Relaxed crystal structures

LiSrSbS3 (P21/c), relaxed in r2SCAN:
{"group": "P2_1/c", "cell": {"a": 5.999, "b": 12.4, "c": 7.974, "beta": 90.68}, "sites": [["Li", "4e", 0.2605, 0.2297, 0.1444], ["Sr", "4e", 0.2554, 0.5758, 0.1523], ["Sb", "4e", 0.2311, 0.5929, 0.6505], ["S", "4e", 0.1694, 0.1228, 0.8617], ["S", "4e", 0.2409, 0.0658, 0.3442], ["S", "4e", 0.3194, 0.7292, 0.8663]]}

NaBaSbS3 (P21/c), relaxed in r2SCAN:
{"group": "P2_1/c", "cell": {"a": 6.105, "b": 14.305, "c": 7.867, "beta": 105.51}, "sites": [["Na", "4e", 0.2481, 0.2092, 0.067], ["Ba", "4e", 0.3322, 0.5814, 0.7264], ["Sb", "4e", 0.1261, 0.598, 0.1681], ["S", "4e", 0.1939, 0.0413, 0.8577], ["S", "4e", 0.2416, 0.7171, 0.3932], ["S", "4e", 0.285, 0.12, 0.3889]]}

LiBaSbS3 (Pbam), relaxed in r2SCAN:
{"group": "Pbam", "cell": {"a": 11.78, "b": 12.325, "c": 8.831}, "sites": [["Li", "8i", 0.2347, 0.1873, 0.2452], ["Ba", "4g", 0.0048, 0.3324, 0], ["Ba", "4h", 0.1743, 0.9798, 0.5], ["Sb", "4g", 0.2012, 0.9645, 0], ["Sb", "4h", 0.0014, 0.2854, 0.5], ["S", "4g", 0.2372, 0.7688, 0], ["S", "4h", 0.207, 0.726, 0.5], ["S", "8i", 0.0269, 0.1568, 0.2921], ["S", "8i", 0.1662, 0.5072, 0.2036]]}

KHgSbS3 (C2/c), relaxed in r2SCAN:
{"group": "C2/c", "cell": {"a": 9.045, "b": 8.829, "c": 17.18, "beta": 104.53}, "sites": [["K", "8f", 0.1809, 0.0726, 0.0815], ["Hg", "4e", 0, 0.3093, 0.25], ["Hg", "4e", 0, 0.8299, 0.25], ["Sb", "8f", 0.1729, 0.4067, 0.5971], ["S", "8f", 0.0258, 0.2205, 0.8948], ["S", "8f", 0.1077, 0.2635, 0.3941], ["S", "8f", 0.2368, 0.4918, 0.7334]]}

AgPbSbS3 (P21/c), relaxed in r2SCAN:
{"group": "P2_1/c", "cell": {"a": 6.054, "b": 12.872, "c": 7.619, "beta": 91.17}, "sites": [["Ag", "4e", 0.2177, 0.2375, 0.3808], ["Pb", "4e", 0.2614, 0.5845, 0.353], ["Sb", "4e", 0.2655, 0.5899, 0.8622], ["S", "4e", 0.1304, 0.1272, 0.6427], ["S", "4e", 0.266, 0.057, 0.1496], ["S", "4e", 0.3543, 0.7203, 0.6381]]}
